Relaxed structures: R-3m Ba3Nb2O8(0001) on Fd-3m ZnGa2O4(111)

2 cells of Ba3Nb2O8(0001) on 2 of ZnGa2O4(111), with [1-210] along [1-10]; the film is strained by −2.0% and −2.0% in the plane and +1.6% along its normal. The learned potential PET-MAD placed the film on the substrate, for up to three pairs of terminations. DFT then relaxed up to 6 Å on each side of the interface, with the rest of the substrate held and the rest of the film rigid, and the same atoms of each slab alone.

The strained slab of R-3m Ba3Nb2O8(0001) alone (18 Ba, 12 Nb and 48 O atoms), relaxed in r2SCAN+rVV10:
78
Lattice="-2.9424 5.0964 0 -8.8272 -5.0964 0 0 0 33.6" pbc="T T F"
Ba -7.803 -1.211 6.826
Ba -4.86 3.885 6.826
O -5.184 -1.235 7.312
O -2.241 3.862 7.312
O -9.062 1.048 7.368
O -3.178 1.048 7.368
O -9.08 -3.431 7.481
O -6.138 1.665 7.481
Nb -7.805 2.207 8.046
Nb -1.92 2.207 8.046
O -7.823 -1.092 9.275
O -1.939 -1.092 9.275
Ba -10.689 0.438 9.524
Ba -4.804 0.438 9.524
O -4.982 -2.753 9.891
O -2.039 2.344 9.891
Nb -7.778 -1.19 11.127
Nb -4.835 3.907 11.127
O -7.781 -2.916 11.767
O -9.269 -0.324 11.771
O -6.29 -0.327 11.771
O -3.384 -0.324 11.771
O -4.839 2.181 11.767
O -3.348 4.769 11.771
Ba -7.781 2.206 12.459
Ba -1.896 2.206 12.459
Ba -10.723 0.509 13.91
Ba -4.838 0.509 13.91
O -9.269 -2.057 14.596
O -6.289 -2.05 14.597
O -7.783 0.534 14.6
O -1.898 0.534 14.6
O -6.327 3.04 14.596
O -3.346 3.046 14.597
Nb -7.781 -1.191 15.252
Nb -4.838 3.906 15.252
O -10.724 0.512 16.498
O -4.839 0.512 16.498
Ba -7.78 2.208 16.798
Ba -1.895 2.208 16.798
O -7.781 -1.19 17.1
O -4.839 3.906 17.1
Nb -10.723 0.508 18.346
Nb -4.838 0.508 18.346
O -9.269 -3.722 19.001
O -10.723 -1.217 18.997
O -4.839 -1.217 18.997
O -9.233 1.372 19.001
O -6.326 1.374 19.001
O -3.348 1.372 19.001
Ba -7.781 -1.192 19.689
Ba -4.839 3.905 19.689
Ba -7.78 2.207 21.14
Ba -1.895 2.207 21.14
O -7.783 -2.864 21.83
O -9.231 -0.352 21.826
O -6.327 -0.358 21.826
O -3.346 -0.352 21.826
O -4.84 2.233 21.83
O -3.384 4.739 21.826
Nb -10.723 0.508 22.474
Nb -4.838 0.508 22.474
O -7.82 2.263 23.691
O -1.935 2.263 23.691
Ba -7.747 -1.207 24.083
Ba -4.805 3.89 24.083
O -10.759 0.522 24.329
O -4.874 0.523 24.329
Nb -7.776 2.213 25.543
Nb -1.891 2.213 25.543
O -9.072 -2.364 26.183
O -6.104 -1.738 26.22
O -8.142 0.516 26.159
O -2.257 0.516 26.159
O -6.13 2.732 26.183
O -3.162 3.358 26.22
Ba -10.708 0.51 26.79
Ba -4.823 0.51 26.79
